Relaxed structures from a DFT study of the aqueous oxidation of the Ge-H bond of GeH2(SiH3)-H (a cluster model of SiGe) by peracetic acid; 3 further explicit waters, one-step oxidation

They can include metastable forms and fragments. Learned potentials proposed many of the starting structures.

The reactants' complex (2 C, 1 Ge, 16 H, 6 O and 1 Si atoms, singlet), relaxed in B3LYP-D4 in a continuum of water:
26
pbc="F F F"
Si 0.94 -1.275 2.197
Ge 1.395 -1.883 -0.068
H 0.442 -3.01 -0.519
O -1.161 1.903 -1.647
O 0.251 2.055 -1.487
C 0.65 2.002 -0.198
C 2.125 2.239 -0.09
O -0.103 1.799 0.733
O -2.639 0.636 0.957
O -2.458 -1.716 -0.417
O -1.342 -0.528 -2.579
H 1.787 -0.13 2.617
H -0.487 -0.918 2.384
H 1.251 -2.431 3.08
H 2.842 -2.407 -0.19
H 1.233 -0.7 -1.037
H -1.223 0.96 -2.025
H 2.606 2.302 -1.073
H 2.563 1.419 0.498
H 2.281 3.179 0.463
H -1.78 1.089 0.802
H -2.682 0.515 1.918
H -1.799 -2.281 0.014
H -2.521 -0.907 0.154
H -1.73 -1.034 -1.815
H -0.441 -0.877 -2.674

The products' complex (2 C, 1 Ge, 16 H, 6 O and 1 Si atoms, singlet), relaxed in B3LYP-D4 in a continuum of water:
26
pbc="F F F"
Si 1.465 -2.766 0.336
Ge -0.865 -2.582 -0.195
H -0.696 -0.245 -0.678
O -1.312 -0.798 -0.138
O 0.538 0.7 -1.481
C 1.626 1.038 -1.01
C 2.837 1.301 -1.856
O 1.837 1.184 0.282
O -0.159 0.709 1.853
O -3.535 0.642 0.462
O -2.146 2.632 1.75
H 1.72 -2.166 1.669
H 2.268 -2.051 -0.686
H 1.86 -4.198 0.356
H -1.224 -3.088 -1.608
H -1.81 -3.195 0.851
H -2.778 0.067 0.183
H 2.57 1.318 -2.919
H 3.57 0.497 -1.675
H 3.309 2.25 -1.561
H -0.777 1.48 1.883
H -0.649 0.049 1.309
H -2.716 2.004 1.24
H -4.001 0.865 -0.358
H -1.941 3.347 1.129
H 1.009 1.007 0.861
